Relaxed surfaces of PGaGeN4 (R3)

Miller indices refer to the conventional cell with roughly a = 13.6 Å, c = 9.0 Å. A slab's termination, or an adsorbate's site, needn't be the most stable one. Unless it was free, the lattice is the bulk crystal's, which may come from another functional.

A (11-20) slab (12 Ga, 12 Ge, 48 N and 12 P atoms), relaxed in r2SCAN with the first 36 atoms held:
84
Lattice="8.411 0 0 3.2072 8.4049 0 0 0 26.2971" pbc="T T F"
P 3.126 1.158 10.936
Ga 4.218 3.934 10.883
Ge 5.219 6.783 10.975
Ge 5.979 0.074 11.251
P 7.055 2.868 11.314
Ga 8.147 5.644 11.367
N 7.299 1.287 11.638
N 8.334 3.784 11.803
N 4.379 0.692 11.885
N 9.544 6.804 11.905
N 1.954 1.659 11.975
N 5.667 3.41 11.997
N 2.779 4.657 11.972
N 3.758 7.162 11.998
N 6.535 6.288 12.144
Ga 0.439 0.588 12.487
Ge 1.588 3.364 12.522
P 2.542 6.205 12.494
Ga 4.187 0.736 13.776
Ge 5.376 3.513 13.799
P 6.388 6.332 13.776
N 10.79 6.248 14.124
N 3.899 2.539 14.279
N 1.441 3.397 14.349
N 5.26 5.275 14.299
N 6.054 7.864 14.283
N 8.535 0.689 14.358
N 7.842 5.831 14.359
N 5.875 0.266 14.619
N 6.845 2.774 14.587
Ge 9.25 6.86 14.909
P 7.144 1.24 15.028
Ga 8.19 4.05 14.998
P 2.688 2.94 15.309
Ga 3.744 5.746 15.346
Ge 1.541 0.172 15.4
Ge 11.269 7.631 6.495
N 7.897 1.1 7.437
N 4.833 1.219 7.405
N 5.984 4.742 7.431
N 9.748 6.697 7.447
N 2.096 1.587 7.532
P 9.043 2.118 7.569
N 4.325 6.896 7.645
N 8.807 3.68 7.699
Ga 10.172 4.958 7.694
N 7.514 8.226 7.688
N 3.459 4.295 7.76
Ge 3.634 2.469 8.102
P 4.708 5.384 8.135
Ga 5.657 8.139 8.133
Ga 6.38 1.507 8.539
P 8.627 7.25 8.509
Ge 7.277 4.445 8.573
N 8.027 5.95 9.375
N 9.369 8.293 9.491
N 6.867 3.012 9.676
N 4.82 5.401 9.815
N 3.534 2.403 9.961
N 5.707 8.312 10.076
N 2.267 1.652 16.243
N 3.24 4.151 16.277
N 4.244 7.197 16.471
N 7.284 1.185 16.624
N 9.482 6.548 16.766
N 8.325 4.053 16.924
Ga 10.068 8.093 17.734
Ge 7.963 2.43 17.76
P 8.947 5.337 17.808
Ge 3.19 4.392 18.117
P 4.505 7.258 18.097
Ga 2.309 1.403 18.202
Ga 6.214 4.912 18.546
N 5.885 7.976 18.453
N 6.339 3.041 18.629
N 4.51 5.645 18.564
P 5.136 2.014 18.709
N 7.692 5.93 18.674
N 5.367 0.486 18.751
N 3.684 2.653 18.768
N 10.064 4.85 18.827
N 3.29 8.233 18.76
N 0.508 1.295 18.925
Ge 7.311 7.555 19.717

A (14-50) slab (24 Ga, 24 Ge, 96 N and 24 P atoms), relaxed in r2SCAN with the first 79 atoms held:
168
Lattice="8.996 0 0 -2.9987 20.7912 0 0 0 23.6631" pbc="T T F"
N 0.764 3.489 9.801
N 6.686 10.492 9.804
N -0.656 17.691 9.773
N 2.033 17.662 9.79
N 6.507 3.515 9.913
N 3.805 3.565 10.088
Ga 2.181 0.117 10.247
Ge 5.199 0.193 10.15
P 8.193 0.163 10.207
P 0.707 8.676 10.181
Ga 3.705 8.676 10.22
Ge 6.708 8.725 10.295
N 3.805 20.1 10.254
N -2.489 19.974 10.385
Ge -2.288 18.127 10.505
Ga 3.705 18.217 10.5
P 0.707 18.251 10.519
N 0.764 19.89 10.463
N 2.246 12.835 10.617
Ge -0.798 14.415 10.571
P 2.196 14.479 10.569
Ga 5.179 14.536 10.589
Ga 8.178 3.168 10.791
Ge 3.709 11.759 10.826
N -0.965 12.611 10.78
N 5.341 12.612 10.814
Ge 2.2 3.213 10.905
P 5.195 3.179 10.851
Ga 0.706 11.719 10.906
P 6.704 11.686 10.926
N -0.656 8.309 11.04
N 2.033 8.339 11.056
N 8.205 1.348 11.34
N 5.206 1.606 11.31
N 5.245 8.369 11.332
N 0.806 14.947 11.285
N 3.508 15.123 11.329
N 6.761 15.233 11.362
N 2.207 1.502 11.549
N 0.689 17.876 12.114
N 5.245 4.043 12.25
N 8.34 4.325 12.345
N -2.31 17.67 12.281
N 2.033 4.296 12.363
N 6.761 10.915 12.373
N 3.687 17.917 12.376
N 3.508 10.941 12.485
Ge 2.2 7.618 12.722
N 0.806 10.991 12.66
N 3.805 6.734 12.826
Ga -0.818 7.543 12.819
P 5.195 7.588 12.779
P -2.292 16.101 12.754
Ga 0.706 16.101 12.793
Ge 3.709 16.151 12.867
N 0.764 6.524 13.036
N 6.507 6.608 12.957
Ge 8.198 1.049 13.144
P 2.196 1.113 13.141
Ge 6.708 4.762 13.078
P 0.707 4.885 13.091
Ga 3.705 4.851 13.072
Ga 5.179 1.171 13.161
N -0.752 20.261 13.189
P 2.196 10.605 13.423
Ga 5.179 10.593 13.364
Ge 0.711 19.185 13.398
N 2.343 20.037 13.387
N 5.032 20.037 13.352
Ge -0.798 10.639 13.477
Ga -2.293 19.145 13.479
P 3.705 19.111 13.498
N 5.341 15.735 13.612
N -0.965 15.765 13.628
N 0.806 1.581 13.857
N 3.508 1.758 13.901
N 5.206 8.773 13.912
N 2.207 9.031 13.883
N 2.246 15.794 13.904
N 6.725 3.085 6.844
N 3.736 2.875 7.071
N 0.506 3.248 7.102
N 0.799 16.712 7.111
N -0.819 9.463 7.245
N 4.955 9.985 7.197
N 2.315 10.136 7.23
N 6.489 16.824 7.366
Ge 2.202 7.395 7.513
N 3.809 16.808 7.499
N 6.79 12.488 7.559
N 3.722 12.377 7.729
P 0.65 4.647 7.82
N -0.712 5.547 7.834
Ga 6.62 10.414 7.751
N 0.44 12.322 7.79
Ga 6.697 1.637 7.915
N 2.029 5.398 7.888
N 5.235 5.431 7.924
Ga -0.764 7.602 7.872
Ge 0.67 10.336 7.87
P 3.697 10.616 7.865
Ge 5.208 13.343 7.901
P 3.682 1.67 7.992
Ge 6.78 4.388 8.039
Ga -0.796 16.775 7.997
P -0.862 13.181 8.072
Ga 3.597 4.378 8.168
Ga 2.098 13.179 8.185
Ge 2.185 16.602 8.235
P 5.193 16.581 8.237
N 5.009 0.864 8.423
Ge 0.732 2.092 8.427
P 5.171 6.891 8.491
N 2.307 1.078 8.576
N 8.277 0.975 8.742
N -0.823 14.579 8.736
N 5.222 14.899 8.719
N 3.774 7.467 8.77
N 6.52 7.614 8.831
N 0.829 7.777 8.851
N 2.193 14.825 8.99
N 3.68 10.451 9.564
N 0.685 10.238 9.741
N 5.233 17.37 9.717
N 6.77 1.946 13.884
N -0.803 8.935 14.121
N 0.696 4.553 14.681
N 2.223 11.48 14.825
N 6.675 4.418 14.855
N 5.305 11.723 14.939
N -0.97 11.792 14.909
N 0.506 17.965 14.871
N 3.76 18.211 14.948
N 3.691 4.726 14.99
P -0.822 17.016 15.045
N -2.14 17.978 15.031
Ga 2.191 17.015 15.337
Ge 5.242 17.099 15.267
P 6.713 2.747 15.374
Ge 0.781 6.173 15.363
Ge 3.673 2.545 15.619
Ga 0.7 2.604 15.57
P 3.703 6.104 15.637
Ga 6.692 6.029 15.711
P -0.813 8.775 15.774
Ge 5.232 8.782 15.797
Ga 2.2 8.92 15.832
P 6.675 11.906 15.825
N 2.35 6.937 15.945
N -0.694 7.058 15.937
Ga 0.627 11.474 15.929
Ge 3.726 11.521 15.874
N 5.348 2.478 16.142
N 5.019 6.888 16.112
Ge -0.72 14.378 16.239
N 7.998 2.572 16.261
N -0.676 16.089 16.332
N 0.492 9.562 16.408
N 6.825 9.234 16.467
N 3.803 9.746 16.468
N 6.71 13.449 16.459
Ga 5.047 14.438 16.529
N 2.229 2.566 16.598
N 0.774 13.313 16.649
P 2.173 14.182 16.635
N 3.516 13.229 16.695
N 2.207 15.679 16.748
N 5.106 16.181 16.758

A (21-31) slab (18 Ga, 18 Ge, 72 N and 18 P atoms), relaxed in r2SCAN with the first 46 atoms held:
126
Lattice="8.411 0 0 -0.6053 14.3269 0 0 0 25.6825" pbc="T T F"
Ga 3.139 6.608 10.662
Ga -0.166 12.505 10.728
Ge 2.012 0.841 11.008
Ge 4.771 9.307 10.962
N 3.774 12.699 11.307
N 1.594 2.592 11.351
N 4.655 7.519 11.359
Ge 0.233 5.835 11.576
N 7.237 7.001 11.571
Ge 5.373 13.544 11.571
N 1.349 11.805 11.687
N 6.694 12.292 11.807
N 4.865 2.397 11.919
Ge 4.143 4.09 11.959
N 1.773 6.746 11.976
Ge 0.982 10.045 12.016
P 5.783 6.838 12.322
P 2.521 12.74 12.363
N 5.061 10.254 12.499
N 1.918 14.249 12.512
N 5.449 5.249 12.603
N 0.066 4.38 12.691
P 1.335 3.328 12.794
N 7.729 10.017 12.848
P 6.45 11.055 12.843
N 5.792 0.172 13.113
N 2.726 4.13 13.122
N 2.173 9.169 13.113
P 5.29 1.698 13.354
P 1.937 7.558 13.39
Ga 6.789 4.366 13.657
N 5.93 7.652 13.737
Ga 3.613 10.322 13.728
N 2.979 12.132 13.824
N 1.036 2.187 13.911
N 6.501 2.54 14.07
Ga 7.542 8.587 14.115
Ga 2.381 0.869 14.155
N 0.527 7.311 14.193
N 3.153 6.952 14.28
N 6.222 11.702 14.338
N 4.042 1.752 14.416
Ga 3.041 5.108 14.72
Ga 5.741 13.538 14.654
Ge 7.978 1.911 14.955
Ge 4.614 7.772 15
Ge 1.993 2.197 6.799
N 0.844 6.671 7.098
N 1.996 0.494 7.294
N 7.457 10.127 7.334
Ge -0.004 8.5 7.523
N 3.936 14.206 7.523
N 7.333 4.822 7.59
N 3.816 5.286 7.685
Ge 2.521 6.437 7.754
N 6.99 14.31 7.893
N 1.548 9.566 7.969
Ge 0.766 11.285 8.04
Ge 5.419 13.523 8.109
P 2.496 14.154 8.198
P -0.221 5.918 8.338
N 2.445 3.15 8.512
Ge 6.731 3.447 8.467
N 2.091 12.489 8.528
N 7.478 7.366 8.628
N 5.267 11.717 8.575
P 6.567 10.726 8.731
P 3.699 4.121 8.8
N 5.046 3.099 8.857
N 2.687 7.573 9.131
N 7.913 2.317 9.213
N 7.863 11.594 9.202
P 7.767 0.65 9.328
P 2.097 9.05 9.438
Ga 3.543 11.762 9.601
N 3.27 0.583 9.717
Ga 1.042 3.401 9.718
N 0.459 5.283 9.747
N 6.187 9.58 9.824
N 6.245 0.268 10.066
Ga 4.825 1.59 10.092
N 3.279 9.937 10.08
N 3.608 4.777 10.326
Ga 7.502 8.302 10.257
N 0.48 0.068 10.352
N 0.821 9.106 10.458
N 7.895 0.099 15.319
N 6.997 5.361 15.273
N 4.242 9.556 15.36
N 1.418 13.856 15.51
N 4.571 4.424 15.617
Ge 0.237 6.154 15.559
Ge 2.908 12.801 15.614
N 1.498 4.86 15.806
Ge 6.724 10.871 15.889
N 7.389 9.185 15.955
N 4.437 13.734 16.029
Ge 4.17 2.703 16.061
P 5.709 5.374 16.322
P -0.01 13.795 16.35
N -0.113 2.762 16.471
N 5.042 6.853 16.483
N 2.715 11.307 16.699
N -0.489 12.167 16.75
P 1.143 3.726 16.944
P 3.999 10.213 16.893
N 2.511 2.745 17.016
N 5.471 1.933 17.109
N 0.313 7.117 17.084
N 5.413 11.108 17.129
Ga 1.024 10.979 17.377
P 5.137 0.333 17.478
P 7.957 8.521 17.481
Ga 6.92 3.149 17.653
N 0.731 0.104 17.797
N 6.158 4.889 17.796
Ga 2.281 1.064 17.885
Ga 6.228 12.567 17.934
Ga 5.129 7.981 18.016
N 3.774 9.176 18.037
N 3.756 0.074 18.214
N 0.403 4.271 18.31
Ga 7.774 5.903 18.284
N 0.32 9.622 18.282
N 5.768 14.223 18.446
N 6.889 7.765 18.549

A (3-1-21) slab (18 Ga, 18 Ge, 72 N and 18 P atoms), relaxed in r2SCAN with the first 48 atoms held:
126
Lattice="8.411 0 0 0.6053 14.3269 0 0 0 25.8423" pbc="T T F"
Ge 4.189 1.174 10.757
Ga 2.338 3.729 10.824
N 5.381 2.572 10.887
Ge 7.821 4.916 11.02
N 8.332 6.678 10.962
N 0.671 11.778 11.13
N 3.332 12.275 11.102
N 0.726 3.926 11.813
N 3.735 4.494 11.849
Ge 4.748 11.324 11.774
N 7.107 13.94 11.911
Ge 7.978 0.698 11.952
N 0.982 8.937 12.013
P 1.941 12.441 11.953
P 5.144 3.687 12.082
N 6.36 4.764 12.1
Ge 3.377 6.278 12.068
N 4.225 9.602 12.09
P 0.524 7.382 12.306
N 1.641 14 12.294
N 4.042 0.335 12.38
N 1.777 6.521 12.919
N 4.697 7.162 12.985
P 5.895 13.803 13.009
N 7.862 2.011 13.229
N 5.47 12.221 13.212
Ga 2.381 0.601 13.262
P 0.579 3.19 13.27
Ga 6.249 6.143 13.4
N 2.199 11.638 13.36
N 2.033 2.472 13.546
N 4.981 2.951 13.537
N 7.763 7.329 13.459
P 4.453 8.707 13.451
Ga 1.616 9.85 13.578
N 3.065 8.859 14.309
N 5.732 9.281 14.317
N 5.792 0.113 14.416
Ga 6.346 1.928 14.374
N 0.245 4.297 14.444
Ge 3.44 3.116 14.518
Ga 1.586 5.662 14.605
Ge 7.397 8.57 14.749
Ga 5.545 11.125 14.816
N 8.588 9.968 14.88
Ge 2.617 12.312 15.013
N 3.128 14.074 14.955
N 5.934 5.344 15.095
N 3.673 3.831 5.354
N 2.961 4.034 6.158
N 8.344 4.974 6.94
N 5.658 13.642 6.951
Ge 5.521 11.975 7.403
N 6.552 10.632 7.749
P 7.047 5.152 7.869
N 1.112 11.52 7.889
N 6.076 1.608 7.991
Ge 5.015 7.478 7.995
N 1.098 2.224 8.1
Ge 0.851 3.941 8.118
N 3.813 11.701 8.136
P 5.663 0.131 8.219
N 6.665 6.687 8.315
Ge 0.759 13.202 8.337
N 1.338 7.331 8.358
P 2.464 10.965 8.424
N 7.526 13.453 8.873
N 2.111 14.143 8.997
N 2.087 4.836 9.246
Ga 8.087 7.586 9.205
N 5.202 8.897 9.245
P 6.332 10.065 9.247
N 7.523 4.251 9.294
P 2.144 6.429 9.281
Ga 3.68 13.179 9.448
P 1.24 1.406 9.451
Ga 6.758 2.404 9.484
N 5.191 14.243 9.513
N 2.33 9.884 9.565
N 7.753 9.373 9.667
N 8.249 1.475 10.312
N 2.515 1.875 10.402
N 3.178 7.014 10.37
Ga 3.735 8.86 10.391
N 6.017 11.236 10.412
Ge 0.735 10.034 10.57
Ga 7.335 12.613 10.589
N 3.268 4.867 15.044
Ge 7.311 4.385 15.774
N 1.279 7.039 15.85
N 3.915 11.31 15.829
Ge 2.782 8.03 15.926
N 3.548 2.041 16.013
P 4.54 5.414 15.996
N 6.865 11.862 16.009
N 1.073 12.281 15.982
N 6.869 2.643 16.059
P 8.373 11.101 16.081
Ge 6.537 13.713 16.097
P 3.147 0.533 16.265
N 4.247 7.034 16.279
N 7.263 7.68 16.356
Ga 1.038 13.908 16.941
N 4.96 13.956 16.93
Ga 5.583 8.077 16.988
N 7.184 0.256 17.088
N 8.235 5.237 17.14
P 8.557 6.87 17.061
N 2.632 9.329 17.198
N 4.797 4.686 17.346
P 3.745 10.514 17.316
N 5.243 9.807 17.522
N 2.058 0.217 17.551
P 6.894 1.896 17.558
N 8.225 10.473 17.568
Ga 4.132 3.049 17.851
Ga 0.897 3.951 17.973
Ga 1.002 9.152 18.098
Ga 3.84 13.094 18.145
Ge 6.497 11.127 18.179
N 8.293 2.362 18.271
N 5.566 1.952 18.395
N 0.534 7.444 18.469
N 3.296 11.449 18.527
N 2.393 3.134 18.652
Ge 1.427 1.628 19.287
